Relaxed structures: Au(001) on SrO-ended SrTiO3(001) (cubic perovskite structure)

The metal film is strained to fit the substrate, and the learned potential PET-MAD placed it. DFT then relaxed the substrate's upper half and the film's two nearest planes, with the rest of the film rigid.

The substrate's slab alone (45 O, 15 Sr and 15 Ti atoms), relaxed in r2SCAN+rVV10:
75
Lattice="3.8971 7.7941 0 -7.7941 3.8971 0 0 0 29.9215" pbc="T T F"
O -0.046 1.911 5.501
O -5.888 3.857 5.5
O -1.991 3.857 5.5
O 1.906 3.857 5.5
O -3.943 5.808 5.501
O -0.046 5.808 5.501
O -1.991 7.754 5.5
O 1.906 7.754 5.5
O -3.943 9.705 5.501
O -0.046 9.705 5.501
Ti -1.901 1.997 5.595
Ti -5.798 5.894 5.595
Ti -1.901 5.894 5.595
Ti 1.996 5.894 5.595
Ti -1.901 9.791 5.595
Sr -7.781 3.912 7.338
Sr -3.884 3.912 7.338
Sr 0.014 3.912 7.338
Sr -3.884 7.809 7.338
Sr 0.014 7.809 7.338
O -1.96 1.939 7.431
O -5.857 5.836 7.431
O -1.96 5.836 7.431
O 1.937 5.836 7.431
O -1.96 9.733 7.431
O -3.897 1.949 9.406
Ti -1.949 1.949 9.406
O 0 1.949 9.406
O -5.846 3.897 9.406
O -1.949 3.897 9.406
O 1.949 3.897 9.406
Ti -5.846 5.846 9.406
O -3.897 5.846 9.406
Ti -1.949 5.846 9.406
O 0 5.846 9.406
Ti 1.949 5.846 9.406
O -1.949 7.794 9.406
O 1.949 7.794 9.406
O -3.897 9.743 9.406
Ti -1.949 9.743 9.406
O -1.95 1.948 11.322
Sr -3.898 3.896 11.27
Sr -0.001 3.896 11.27
O -5.847 5.845 11.322
O -1.95 5.845 11.322
O 1.948 5.845 11.322
Sr -3.898 7.793 11.27
Sr -0.001 7.793 11.27
Sr 3.896 7.793 11.27
O -1.95 9.742 11.322
O -3.898 1.948 13.283
Ti -1.949 1.948 13.334
O -0.001 1.948 13.283
O -5.846 3.897 13.283
O -1.949 3.897 13.283
O 1.948 3.897 13.283
Ti -5.846 5.845 13.334
O -3.898 5.845 13.283
Ti -1.949 5.845 13.334
O -0.001 5.845 13.283
Ti 1.948 5.845 13.334
O -1.949 7.794 13.283
O 1.948 7.794 13.283
O -3.898 9.742 13.283
Ti -1.949 9.742 13.334
Sr -3.898 3.896 15.027
Sr -0.001 3.896 15.027
Sr -3.898 7.793 15.027
Sr -0.001 7.793 15.027
Sr 3.896 7.793 15.027
O -1.949 1.948 15.232
O -5.846 5.846 15.232
O -1.949 5.846 15.232
O 1.948 5.846 15.232
O -1.949 9.743 15.232

The strained film alone (36 Au atoms), relaxed in r2SCAN+rVV10:
36
Lattice="3.8971 7.7941 0 -7.7941 3.8971 0 0 0 29.9215" pbc="T T F"
Au -1.382 1.717 17.543
Au -3.98 3.016 17.543
Au -6.578 4.315 17.543
Au -0.083 4.315 17.543
Au -2.681 5.614 17.543
Au -5.279 6.913 17.543
Au 1.216 6.913 17.543
Au -1.382 8.212 17.543
Au -3.98 9.511 17.543
Au 0.569 2.369 19.558
Au -2.029 3.668 19.558
Au -4.627 4.967 19.558
Au 1.868 4.967 19.558
Au -0.73 6.266 19.558
Au -3.328 7.565 19.558
Au 3.167 7.565 19.558
Au 0.569 8.864 19.558
Au -2.029 10.163 19.558
Au -1.373 1.725 21.587
Au -3.971 3.024 21.587
Au -6.569 4.323 21.587
Au -0.074 4.324 21.587
Au -2.672 5.623 21.587
Au -5.27 6.921 21.587
Au 1.225 6.922 21.587
Au -1.373 8.221 21.587
Au -3.971 9.52 21.587
Au 0.575 2.375 23.637
Au -2.023 3.674 23.637
Au -4.621 4.973 23.637
Au 1.874 4.973 23.637
Au -0.724 6.272 23.637
Au -3.322 7.571 23.637
Au 3.173 7.571 23.637
Au 0.575 8.87 23.637
Au -2.023 10.169 23.637
